Relaxed surfaces of Ti7O9 (C2/m)

Miller indices refer to the conventional cell with roughly a = 9.4 Å, b = 4.2 Å, c = 17.6 Å, beta = 102.3°. A slab's termination, or an adsorbate's site, needn't be the most stable one. Unless it was free, the lattice is the bulk crystal's, which may come from another functional.

A (201) slab with H2O added as an adsorbate (2 H, 73 O and 56 Ti atoms, net moment 2 μB), relaxed in r2SCAN+U with the first 32 atoms held:
131
Lattice="8.4281 0 0 2.107 19.2847 0 0 0 21.2579" pbc="T T F"
O 4.186 3.038 5.997
O 8.429 3.058 6.023
O 2.109 5.213 6.045
O 4.151 11.665 6.023
O 8.479 11.679 6.03
O 2.103 13.7 5.987
O 6.329 13.693 5.966
O 6.343 1.024 6.068
O 6.327 5.153 6.116
O 4.228 7.032 6.129
O 6.306 9.57 6.114
Ti 4.206 0.716 6.177
Ti 8.362 0.782 6.243
O 2.038 0.996 6.196
Ti 2.138 7.488 6.175
Ti 6.305 7.561 6.15
O 2.104 9.425 6.168
Ti 2.104 11.477 6.173
Ti 6.318 11.473 6.21
Ti 2.132 15.932 6.238
Ti 6.349 15.903 6.228
Ti 4.197 5.034 6.286
Ti 8.453 5.048 6.328
O 8.427 7.049 6.278
O 4.219 15.707 6.271
O 8.457 15.694 6.282
O 6.349 17.856 6.311
Ti 2.098 3.085 6.421
Ti 6.308 3.061 6.424
Ti 4.183 13.656 6.4
Ti 8.462 13.67 6.44
O 2.12 18.026 6.415
Ti 2.185 0.873 8.241
Ti 6.363 0.912 8.222
O 6.381 7.143 8.236
O 2.106 7.169 8.229
Ti 2.064 9.304 8.151
Ti 6.259 9.307 8.168
Ti 4.196 11.634 8.17
Ti 8.412 11.614 8.171
O 6.372 15.962 8.194
Ti 2.112 5.023 8.279
Ti 6.329 5.033 8.276
O 4.227 5.279 8.305
Ti 4.248 7.398 8.275
O 4.2 9.478 8.323
O 8.358 9.487 8.321
O 2.089 11.448 8.28
O 6.301 11.453 8.298
O 4.193 13.708 8.305
O 2 15.905 8.304
Ti 4.105 15.875 8.329
Ti 2.116 17.951 8.306
Ti 6.391 18.003 8.263
O 4.284 0.792 8.371
O 8.466 0.771 8.376
O 2.119 2.892 8.42
O 6.31 2.992 8.364
O 8.433 5.205 8.355
Ti 8.473 7.34 8.372
O 8.384 13.693 8.376
Ti 8.454 15.825 8.441
O 4.273 18.041 8.421
O 8.448 17.99 8.397
O 2.092 9.463 10.309
O 4.211 11.54 10.291
O 8.439 11.52 10.29
O 2.193 0.818 10.38
O 6.358 0.79 10.393
O 6.31 4.963 10.434
O 4.228 7.259 10.398
O 8.435 7.258 10.42
Ti 8.435 9.309 10.441
O 6.331 9.458 10.412
Ti 4.213 13.708 10.359
Ti 8.35 13.722 10.391
O 4.189 15.817 10.397
O 2.146 18.108 10.415
O 6.358 18.085 10.423
Ti 6.275 2.846 10.522
Ti 2.088 2.916 10.476
O 4.16 3.09 10.53
O 8.431 3.077 10.535
O 2.099 5.014 10.452
Ti 4.214 5.208 10.502
Ti 8.411 5.176 10.523
Ti 4.201 9.328 10.496
Ti 2.122 11.528 10.54
Ti 6.321 11.586 10.484
O 2.131 13.586 10.547
O 6.224 13.631 10.465
O 8.425 15.798 10.465
Ti 8.484 17.85 10.528
Ti 4.303 0.929 10.622
Ti 8.484 0.937 10.636
Ti 4.23 17.915 10.558
Ti 4.203 7.209 12.331
Ti 4.221 15.805 12.311
Ti 8.416 7.172 12.356
O 6.308 11.37 12.443
O 8.386 13.819 12.436
O 2.111 3.206 12.471
Ti 2.118 5.241 12.459
Ti 6.325 5.272 12.474
O 8.434 9.2 12.532
Ti 6.266 9.399 12.467
Ti 2.113 9.587 12.486
O 2.109 11.639 12.485
Ti 6.263 13.401 12.537
Ti 2.153 13.644 12.532
O 4.229 13.768 12.49
Ti 8.328 15.818 12.474
Ti 6.221 18.033 12.497
O 8.435 0.87 12.617
Ti 8.384 2.803 12.595
O 6.33 3.197 12.639
Ti 2.13 18.098 12.609
O 4.218 0.667 12.661
Ti 4.253 2.741 12.66
O 4.173 5.119 12.679
O 8.48 5.057 12.732
O 4.181 9.224 12.663
O 8.436 17.71 12.713
O 4.202 17.776 12.739
O 2.09 7.204 12.778
O 6.307 7.367 12.772
O 2.132 15.627 12.784
O 6.262 15.867 12.761
H 4.527 1.259 14.491
O 4.569 2.168 14.848
H 5.512 2.336 14.962

A (201) slab with H2O added as an adsorbate (2 H, 73 O and 56 Ti atoms, net moment 2 μB), relaxed in r2SCAN+U with the first 32 atoms held:
131
Lattice="8.4281 0 0 2.107 19.2847 0 0 0 21.2579" pbc="T T F"
O 4.186 3.038 5.997
O 8.429 3.058 6.023
O 2.109 5.213 6.045
O 4.151 11.665 6.023
O 8.479 11.679 6.03
O 2.103 13.7 5.987
O 6.329 13.693 5.966
O 6.343 1.024 6.068
O 6.327 5.153 6.116
O 4.228 7.032 6.129
O 6.306 9.57 6.114
Ti 4.206 0.716 6.177
Ti 8.362 0.782 6.243
O 2.038 0.996 6.196
Ti 2.138 7.488 6.175
Ti 6.305 7.561 6.15
O 2.104 9.425 6.168
Ti 2.104 11.477 6.173
Ti 6.318 11.473 6.21
Ti 2.132 15.932 6.238
Ti 6.349 15.903 6.228
Ti 4.197 5.034 6.286
Ti 8.453 5.048 6.328
O 8.427 7.049 6.278
O 4.219 15.707 6.271
O 8.457 15.694 6.282
O 6.349 17.856 6.311
Ti 2.098 3.085 6.421
Ti 6.308 3.061 6.424
Ti 4.183 13.656 6.4
Ti 8.462 13.67 6.44
O 2.12 18.026 6.415
Ti 2.185 0.875 8.239
Ti 6.364 0.912 8.222
O 6.38 7.137 8.237
O 2.104 7.17 8.228
Ti 2.065 9.304 8.151
Ti 6.259 9.298 8.166
Ti 4.199 11.632 8.171
Ti 8.412 11.612 8.172
O 6.37 15.961 8.194
Ti 2.111 5.026 8.277
Ti 6.326 5.036 8.273
O 4.226 5.277 8.306
Ti 4.246 7.398 8.274
O 4.201 9.48 8.32
O 8.359 9.488 8.318
O 6.302 11.445 8.286
O 2.09 11.451 8.283
O 4.205 13.707 8.309
O 1.999 15.906 8.308
Ti 4.109 15.875 8.332
Ti 2.119 17.952 8.308
Ti 6.39 18.002 8.266
O 4.285 0.792 8.368
O 8.467 0.773 8.374
O 2.121 2.895 8.419
O 6.31 2.993 8.363
O 8.431 5.203 8.352
Ti 8.471 7.34 8.37
O 8.38 13.692 8.383
Ti 8.453 15.824 8.439
O 4.274 18.043 8.415
O 8.448 17.99 8.4
O 2.091 9.459 10.309
O 4.212 11.535 10.294
O 8.442 11.515 10.296
O 2.193 0.826 10.379
O 6.358 0.797 10.391
O 2.095 5.018 10.448
O 6.309 4.97 10.431
O 4.219 7.26 10.397
O 8.438 7.261 10.419
Ti 8.43 9.314 10.44
O 6.329 9.414 10.4
Ti 4.234 13.709 10.363
Ti 8.348 13.72 10.4
O 4.204 15.821 10.404
O 2.142 18.109 10.415
O 6.356 18.098 10.435
Ti 2.082 2.922 10.471
Ti 6.278 2.853 10.512
O 4.16 3.097 10.532
O 8.431 3.086 10.531
Ti 4.212 5.213 10.505
Ti 8.41 5.183 10.515
Ti 4.203 9.328 10.495
Ti 2.126 11.526 10.535
Ti 6.319 11.549 10.48
O 8.391 15.802 10.463
Ti 8.483 17.858 10.535
Ti 4.299 0.938 10.61
Ti 8.484 0.947 10.626
O 2.144 13.586 10.569
O 6.234 13.633 10.559
Ti 4.226 17.922 10.554
Ti 4.202 7.206 12.327
Ti 4.202 15.837 12.32
Ti 8.419 7.175 12.354
O 8.377 13.824 12.43
O 2.112 3.212 12.465
Ti 2.128 5.246 12.451
Ti 6.31 5.272 12.471
O 8.437 9.197 12.533
Ti 6.273 9.377 12.455
Ti 2.12 9.574 12.48
O 6.312 11.348 12.513
O 2.124 11.624 12.495
O 4.261 13.786 12.474
Ti 8.435 15.841 12.464
Ti 6.257 18.088 12.526
O 4.238 0.719 12.647
O 8.441 0.92 12.627
Ti 4.263 2.733 12.632
Ti 8.368 2.841 12.59
O 6.319 3.201 12.63
Ti 6.277 13.269 12.584
Ti 2.188 13.605 12.55
Ti 2.14 18.195 12.605
O 4.169 5.115 12.696
O 8.476 5.062 12.72
O 4.184 9.213 12.661
O 8.472 17.737 12.725
O 4.193 17.811 12.721
O 2.091 7.208 12.777
O 6.309 7.356 12.77
O 2.121 15.605 12.802
O 6.269 16.026 12.856
H 6.308 15.074 14.174
O 6.253 14.167 14.634
H 7.029 14.074 15.191

A (201) slab with H2O added as an adsorbate (2 H, 73 O and 56 Ti atoms, net moment 2 μB), relaxed in r2SCAN+U with the first 32 atoms held:
131
Lattice="8.4281 0 0 2.107 19.2847 0 0 0 21.2579" pbc="T T F"
O 4.186 3.038 5.997
O 8.429 3.058 6.023
O 2.109 5.213 6.045
O 4.151 11.665 6.023
O 8.479 11.679 6.03
O 2.103 13.7 5.987
O 6.329 13.693 5.966
O 6.343 1.024 6.068
O 6.327 5.153 6.116
O 4.228 7.032 6.129
O 6.306 9.57 6.114
Ti 4.206 0.716 6.177
Ti 8.362 0.782 6.243
O 2.038 0.996 6.196
Ti 2.138 7.488 6.175
Ti 6.305 7.561 6.15
O 2.104 9.425 6.168
Ti 2.104 11.477 6.173
Ti 6.318 11.473 6.21
Ti 2.132 15.932 6.238
Ti 6.349 15.903 6.228
Ti 4.197 5.034 6.286
Ti 8.453 5.048 6.328
O 8.427 7.049 6.278
O 4.219 15.707 6.271
O 8.457 15.694 6.282
O 6.349 17.856 6.311
Ti 2.098 3.085 6.421
Ti 6.308 3.061 6.424
Ti 4.183 13.656 6.4
Ti 8.462 13.67 6.44
O 2.12 18.026 6.415
Ti 2.181 0.868 8.242
Ti 6.365 0.91 8.222
O 6.381 7.143 8.237
O 2.105 7.168 8.23
Ti 2.065 9.303 8.151
Ti 6.259 9.306 8.169
Ti 4.197 11.634 8.171
Ti 8.414 11.614 8.171
O 6.371 15.961 8.193
Ti 2.112 5.022 8.278
Ti 6.326 5.035 8.275
O 4.226 5.279 8.308
Ti 4.247 7.397 8.275
O 4.201 9.478 8.324
O 8.358 9.485 8.321
O 2.09 11.447 8.279
O 6.302 11.451 8.297
O 4.194 13.708 8.305
O 2 15.905 8.304
Ti 4.106 15.874 8.33
Ti 2.114 17.951 8.31
Ti 6.39 18.001 8.263
O 4.283 0.791 8.37
O 8.466 0.772 8.377
O 2.122 2.891 8.42
O 6.308 2.993 8.363
O 8.431 5.204 8.351
Ti 8.473 7.339 8.372
O 8.385 13.692 8.376
Ti 8.454 15.824 8.441
O 4.271 18.04 8.425
O 8.447 17.992 8.389
O 2.092 9.461 10.308
O 4.213 11.54 10.291
O 8.441 11.518 10.289
O 2.189 0.819 10.384
O 6.359 0.79 10.391
O 6.309 4.964 10.434
O 4.225 7.261 10.4
O 8.433 7.256 10.42
Ti 8.435 9.309 10.44
O 6.331 9.456 10.413
Ti 4.216 13.708 10.361
Ti 8.353 13.72 10.392
O 4.192 15.817 10.399
O 2.139 18.112 10.411
O 6.356 18.089 10.425
Ti 6.276 2.847 10.51
Ti 2.079 2.914 10.474
O 4.16 3.09 10.539
O 8.43 3.069 10.523
O 2.093 5.011 10.45
Ti 4.211 5.211 10.509
Ti 8.409 5.174 10.514
Ti 4.201 9.329 10.497
Ti 2.124 11.528 10.543
Ti 6.323 11.585 10.485
O 2.135 13.584 10.545
O 6.228 13.63 10.463
O 8.424 15.794 10.466
Ti 8.484 17.843 10.519
Ti 4.3 0.926 10.608
Ti 4.226 17.914 10.565
Ti 8.481 0.935 10.652
Ti 4.2 7.204 12.331
Ti 4.233 15.806 12.314
Ti 8.415 7.172 12.357
O 6.312 11.368 12.446
O 8.393 13.815 12.436
O 2.115 3.2 12.468
Ti 2.133 5.237 12.455
Ti 6.301 5.27 12.476
O 8.434 9.198 12.532
Ti 6.268 9.402 12.467
Ti 2.114 9.59 12.487
O 2.115 11.638 12.484
Ti 6.273 13.402 12.535
Ti 2.163 13.649 12.532
O 4.239 13.769 12.488
Ti 8.344 15.814 12.478
Ti 6.267 18.058 12.504
O 4.234 0.688 12.645
O 8.441 0.881 12.625
Ti 4.261 2.71 12.634
Ti 8.359 2.838 12.594
O 6.309 3.191 12.635
Ti 2.128 18.1 12.649
O 4.166 5.111 12.706
O 8.473 5.063 12.712
O 4.184 9.217 12.662
O 8.429 17.711 12.69
O 2.088 7.197 12.779
O 6.306 7.363 12.771
O 2.136 15.622 12.782
O 6.27 15.878 12.76
O 4.233 17.785 12.76
H 3.49 18.311 14.656
H 0.319 0.11 14.772
O 2.55 18.44 14.867

A (201) slab with H2O added as an adsorbate (2 H, 73 O and 56 Ti atoms, net moment 4 μB), relaxed in r2SCAN+U with the first 32 atoms held:
131
Lattice="8.4281 0 0 2.107 19.2847 0 0 0 21.2579" pbc="T T F"
O 4.186 3.038 5.997
O 8.429 3.058 6.023
O 2.109 5.213 6.045
O 4.151 11.665 6.023
O 8.479 11.679 6.03
O 2.103 13.7 5.987
O 6.329 13.693 5.966
O 6.343 1.024 6.068
O 6.327 5.153 6.116
O 4.228 7.032 6.129
O 6.306 9.57 6.114
Ti 4.206 0.716 6.177
Ti 8.362 0.782 6.243
O 2.038 0.996 6.196
Ti 2.138 7.488 6.175
Ti 6.305 7.561 6.15
O 2.104 9.425 6.168
Ti 2.104 11.477 6.173
Ti 6.318 11.473 6.21
Ti 2.132 15.932 6.238
Ti 6.349 15.903 6.228
Ti 4.197 5.034 6.286
Ti 8.453 5.048 6.328
O 8.427 7.049 6.278
O 4.219 15.707 6.271
O 8.457 15.694 6.282
O 6.349 17.856 6.311
Ti 2.098 3.085 6.421
Ti 6.308 3.061 6.424
Ti 4.183 13.656 6.4
Ti 8.462 13.67 6.44
O 2.12 18.026 6.415
Ti 2.056 9.302 8.148
Ti 2.078 0.843 8.214
Ti 6.35 0.896 8.231
O 6.372 7.14 8.236
O 2.096 7.176 8.232
Ti 6.253 9.305 8.167
Ti 4.19 11.628 8.166
Ti 8.4 11.614 8.167
O 6.365 15.928 8.192
O 4.248 0.771 8.328
Ti 2.101 5.037 8.277
Ti 6.318 5.042 8.272
O 4.22 5.275 8.303
Ti 4.24 7.396 8.272
O 4.194 9.474 8.322
O 8.35 9.486 8.315
O 2.08 11.443 8.281
O 6.291 11.448 8.289
O 4.187 13.694 8.302
O 2 15.916 8.311
Ti 4.1 15.855 8.334
Ti 2.111 17.959 8.307
Ti 6.383 17.953 8.285
O 8.393 0.794 8.392
O 2.115 2.945 8.429
O 6.29 2.988 8.361
O 8.419 5.21 8.357
Ti 8.463 7.342 8.369
O 8.382 13.693 8.373
Ti 8.447 15.829 8.44
O 4.274 17.981 8.441
O 8.44 18.002 8.398
O 2.095 0.836 10.325
O 2.078 9.447 10.304
O 4.198 11.529 10.287
O 8.425 11.515 10.287
O 6.363 0.803 10.374
Ti 2.043 2.94 10.444
O 6.295 4.988 10.426
O 4.214 7.27 10.398
O 8.414 7.275 10.418
Ti 8.414 9.326 10.437
O 6.315 9.459 10.416
Ti 4.191 13.688 10.354
Ti 8.336 13.713 10.38
O 4.171 15.798 10.403
O 2.113 18.128 10.43
O 6.332 18.181 10.4
Ti 4.267 0.958 10.462
Ti 6.293 2.872 10.508
O 8.42 3.094 10.53
O 2.095 5.035 10.456
Ti 4.204 5.217 10.495
Ti 8.399 5.195 10.524
Ti 4.189 9.338 10.495
Ti 2.109 11.515 10.524
Ti 6.306 11.591 10.497
O 2.111 13.57 10.539
O 6.207 13.644 10.469
O 8.388 15.795 10.471
Ti 8.45 17.845 10.54
Ti 4.203 17.896 10.579
Ti 8.432 0.952 10.666
O 4.141 3.014 10.719
Ti 4.188 7.232 12.325
Ti 4.172 15.765 12.318
Ti 8.385 7.203 12.352
O 8.384 13.782 12.415
O 2.042 3.234 12.453
Ti 2.023 5.273 12.454
Ti 6.3 5.312 12.467
O 8.411 9.222 12.531
Ti 6.252 9.457 12.473
Ti 2.092 9.573 12.473
O 6.295 11.416 12.48
O 2.088 11.606 12.48
Ti 6.242 13.456 12.515
Ti 2.13 13.591 12.525
O 4.186 13.73 12.478
Ti 8.366 15.778 12.482
O 4.45 0.863 12.575
O 8.366 0.874 12.621
Ti 8.322 2.837 12.617
O 6.238 3.229 12.596
Ti 6.204 17.849 12.613
Ti 2.103 18.096 12.632
O 4.124 5.145 12.668
O 4.171 9.232 12.657
O 8.404 17.68 12.744
H 5.391 0.786 12.799
O 8.427 5.094 12.753
O 2.064 7.239 12.763
O 6.287 7.397 12.763
O 2.091 15.593 12.795
O 6.235 15.666 12.777
O 4.142 17.725 12.785
Ti 4.169 3.02 12.918
O 3.939 2.92 14.757
H 3.472 2.222 15.218

A (201) slab (72 O and 56 Ti atoms, net moment 2 μB), relaxed in r2SCAN+U with the first 32 atoms held:
128
Lattice="8.4281 0 0 2.107 19.2847 0 0 0 21.2579" pbc="T T F"
O 4.186 3.038 5.997
O 8.429 3.058 6.023
O 2.109 5.213 6.045
O 4.151 11.665 6.023
O 8.479 11.679 6.03
O 2.103 13.7 5.987
O 6.329 13.693 5.966
O 6.343 1.024 6.068
O 6.327 5.153 6.116
O 4.228 7.032 6.129
O 6.306 9.57 6.114
Ti 4.206 0.716 6.177
Ti 8.362 0.782 6.243
O 2.038 0.996 6.196
Ti 2.138 7.488 6.175
Ti 6.305 7.561 6.15
O 2.104 9.425 6.168
Ti 2.104 11.477 6.173
Ti 6.318 11.473 6.21
Ti 2.132 15.932 6.238
Ti 6.349 15.903 6.228
Ti 4.197 5.034 6.286
Ti 8.453 5.048 6.328
O 8.427 7.049 6.278
O 4.219 15.707 6.271
O 8.457 15.694 6.282
O 6.349 17.856 6.311
Ti 2.098 3.085 6.421
Ti 6.308 3.061 6.424
Ti 4.183 13.656 6.4
Ti 8.462 13.67 6.44
O 2.12 18.026 6.415
Ti 2.088 0.847 8.202
Ti 6.339 0.897 8.223
O 6.37 7.139 8.237
O 2.095 7.18 8.232
Ti 2.056 9.307 8.15
Ti 6.252 9.305 8.169
Ti 4.188 11.63 8.17
Ti 8.405 11.616 8.171
O 6.367 15.933 8.191
Ti 2.096 5.037 8.275
Ti 6.313 5.036 8.275
O 4.215 5.284 8.303
Ti 4.238 7.4 8.274
O 4.193 9.478 8.323
O 8.351 9.488 8.322
O 2.081 11.449 8.28
O 6.293 11.451 8.297
O 4.189 13.695 8.306
O 2.006 15.909 8.308
Ti 4.104 15.854 8.329
Ti 2.116 17.953 8.304
Ti 6.391 17.961 8.281
O 4.255 0.759 8.353
O 8.395 0.79 8.384
O 2.084 2.945 8.413
O 6.286 2.985 8.362
O 8.412 5.208 8.354
Ti 8.462 7.341 8.373
O 8.384 13.694 8.377
Ti 8.454 15.828 8.438
O 4.277 17.978 8.421
O 8.447 17.999 8.394
O 2.152 0.827 10.301
O 2.08 9.467 10.311
O 4.199 11.535 10.292
O 8.429 11.52 10.292
O 6.325 0.8 10.374
Ti 2.051 2.94 10.431
O 6.283 4.96 10.43
O 4.211 7.262 10.399
O 8.416 7.26 10.423
Ti 8.423 9.311 10.441
O 6.319 9.454 10.411
Ti 4.2 13.7 10.363
Ti 8.341 13.723 10.391
O 4.179 15.809 10.403
O 2.124 18.12 10.413
O 6.335 18.086 10.429
Ti 6.246 2.854 10.518
O 4.131 3.095 10.523
O 8.396 3.078 10.538
O 2.075 5.03 10.451
Ti 4.188 5.216 10.499
Ti 8.388 5.178 10.524
Ti 4.189 9.329 10.498
Ti 2.111 11.53 10.549
Ti 6.311 11.583 10.484
O 2.118 13.589 10.548
O 6.211 13.63 10.474
O 8.42 15.799 10.469
Ti 8.463 17.845 10.526
Ti 4.209 17.899 10.548
Ti 4.272 0.933 10.591
Ti 8.446 0.943 10.644
Ti 4.181 7.204 12.333
Ti 4.206 15.803 12.318
Ti 8.397 7.169 12.359
O 8.359 13.823 12.43
O 2.082 3.199 12.452
Ti 2.082 5.234 12.456
Ti 6.299 5.265 12.477
O 8.416 9.194 12.532
Ti 6.246 9.393 12.468
Ti 2.094 9.595 12.492
O 6.291 11.362 12.45
O 2.09 11.649 12.485
Ti 6.24 13.381 12.539
Ti 2.127 13.668 12.533
O 4.21 13.765 12.491
Ti 8.248 15.827 12.478
Ti 6.203 18.094 12.512
O 4.187 0.711 12.625
O 8.419 0.85 12.601
Ti 4.228 2.74 12.621
Ti 8.353 2.793 12.606
O 6.293 3.187 12.623
Ti 2.112 18.061 12.612
O 4.142 5.109 12.676
O 8.45 5.055 12.74
O 4.162 9.219 12.664
O 8.401 17.715 12.706
O 4.201 17.778 12.736
O 2.069 7.195 12.784
O 6.286 7.36 12.774
O 2.125 15.644 12.783
O 6.239 15.857 12.785
